Relaxed point defects in Cu2Ga2TeSe3 (C2)

Each is one defect in a periodic cell, named by the atoms that it adds and removes. Nearby atoms may have rearranged, and its site needn't be the most stable one. Unless it was free, the lattice is the bulk crystal's, which may come from another functional.

One Cu vacancy (Cu15Ga16Se24Te8), relaxed in r2SCAN+rVV10:
63
Lattice="5.1973 0 -10.1412 -2.5986 11.3588 5.0706 2.2826 22.7176 20.2704" pbc="T T T"
Cu 3.232 5.628 -3.066
Se 1.378 10.043 -2.591
Se 1.303 4.301 -2.524
Cu 5.685 8.498 -2.059
Se 3.821 7.136 -1.289
Se 3.765 12.748 -1.329
Ga 1.914 2.85 -0.66
Ga 1.946 8.637 -0.724
Ga 2.008 14.258 -0.667
Te 0.014 7.042 -0.001
Te 0.06 1.264 0.176
Ga 4.348 11.473 0.628
Se 2.516 9.954 1.267
Se 2.508 15.644 1.287
Cu 0.643 5.589 1.99
Cu 0.64 11.29 1.996
Se -1.302 9.989 2.548
Se 5.042 12.831 2.532
Cu 3.094 8.453 3.054
Cu 3.095 14.13 3.064
Se 1.231 7.096 3.774
Se 1.227 12.789 3.788
Ga -0.601 8.592 4.428
Ga 5.714 17.1 4.394
Te 3.737 15.552 5.068
Te 3.721 21.24 5.06
Ga 1.741 11.381 5.731
Ga 1.752 17.106 5.719
Se -0.144 9.995 6.324
Se -0.082 15.611 6.341
Se 6.253 18.475 6.34
Cu 4.378 19.823 7.063
Se 2.427 12.816 7.597
Se 2.441 18.505 7.594
Cu 0.445 14.085 8.15
Se 4.978 21.309 8.857
Ga 3.103 17.1 9.469
Ga 3.121 22.782 9.469
Te 1.136 15.534 10.127
Te 1.148 21.228 10.129
Ga -0.824 17.103 10.805
Ga 5.518 19.965 10.841
Ga 5.571 25.58 10.782
Se 3.657 18.467 11.416
Se 3.665 24.151 11.415
Cu 1.786 19.813 12.139
Cu 1.777 25.472 12.135
Se -0.164 18.516 12.673
Se 6.173 27.021 12.664
Cu 4.285 22.61 13.181
Cu 4.233 28.325 13.197
Se 2.375 21.318 13.924
Se 2.361 26.982 13.923
Ga 0.508 22.784 14.547
Te 4.886 24.073 15.187
Te 4.877 29.754 15.191
Ga 2.922 19.95 15.875
Ga 2.92 25.616 15.876
Se 1.072 24.139 16.514
Cu -0.806 25.484 17.207
Cu 1.646 28.328 18.276
Cu 1.671 22.7 18.363
Se -0.221 26.981 18.998
